Crystal record: LiAg2NbSe2S2 (P2)

LiAg2NbSe2S2 was modelled from LiAg2NbSe4 (P-42m; itself a constructed crystal) by replacing 50% of the Se by S in an ordered pattern.

Structure relaxed by HSE06 in our DFT code. Relaxed separately: r2SCAN (our DFT code), the machine-learned potential PET-OMat-S and LAK (VASP).

Computing times, on virtual CPUs of a shared Intel Xeon server
Method | k-points | One run
HSE06 (our DFT code) | 3×3×3 | 2.9 min on 1 CPU
r2SCAN (our DFT code) | 4×4×4 | 1.7 min on 1 CPU
LAK (VASP) | 4×4×4 | not given
PBE0 (our DFT code) | 3×3×3 | 2.5 min on 1 CPU
PET-OMat-S | n/a | under 1 s on 1 CPU
One run is the wall time to compute the 8-atom cell from scratch, at fixed geometry with those k-points, plus any analysis of its bands, orbitals and charges, which differs between methods. Semilocal runs correct the energies, forces and stresses of HSE06 (our DFT code) and PBE0 (our DFT code) for a coarse k-mesh, and a single run's time leaves them out.

The formation energy's elemental references include the S8 molecule. The HSE06 k-mesh is coarse, which can put its gap about 0.05 eV off.

The crystal is monoclinic (P2). Its primitive cell in fractional coordinates:
a, b, c = 6.114, 6.112, 6.292 Å; α, β, γ = 92.7°, 90°, 90°
Li 0.0132 0 0
S 0.213 0.2046 0.2837
S 0.213 0.7954 0.7163
Se 0.7794 0.7696 0.2577
Se 0.7794 0.2304 0.7423
Nb 0.001 0 0.5
Ag 0.4997 0 0.5
Ag 0.0012 0.5 0.5

Band gap (eV): HSE06 gives 2.23, r2SCAN gives 1.57, LAK gives 1.65
Formation energy (eV/atom): HSE06 gives −0.797, r2SCAN gives −0.788, PET-OMat-S gives −0.688, LAK gives −0.807
Volume per atom (Å³): HSE06 gives 29.36, r2SCAN gives 28.61, PET-OMat-S gives 29.04, LAK gives 30.12
Bulk modulus (GPa): PET-OMat-S gives 18
Harmonic-mean hole mass (m_e): r2SCAN gives 0.80
Shear modulus (GPa): PET-OMat-S gives 11

In HSE06 the gap is indirect. LDA in the program VASP disagrees on the volume per atom, giving 25.69 Å³. PBE0 typically makes a semiconductor's gap 0.5 eV too wide. The hybrid PBE0 in our DFT code disagrees on the band gap, giving 2.96 eV.

At 0 K, HSE06 finds no imaginary vibration at the zone centre.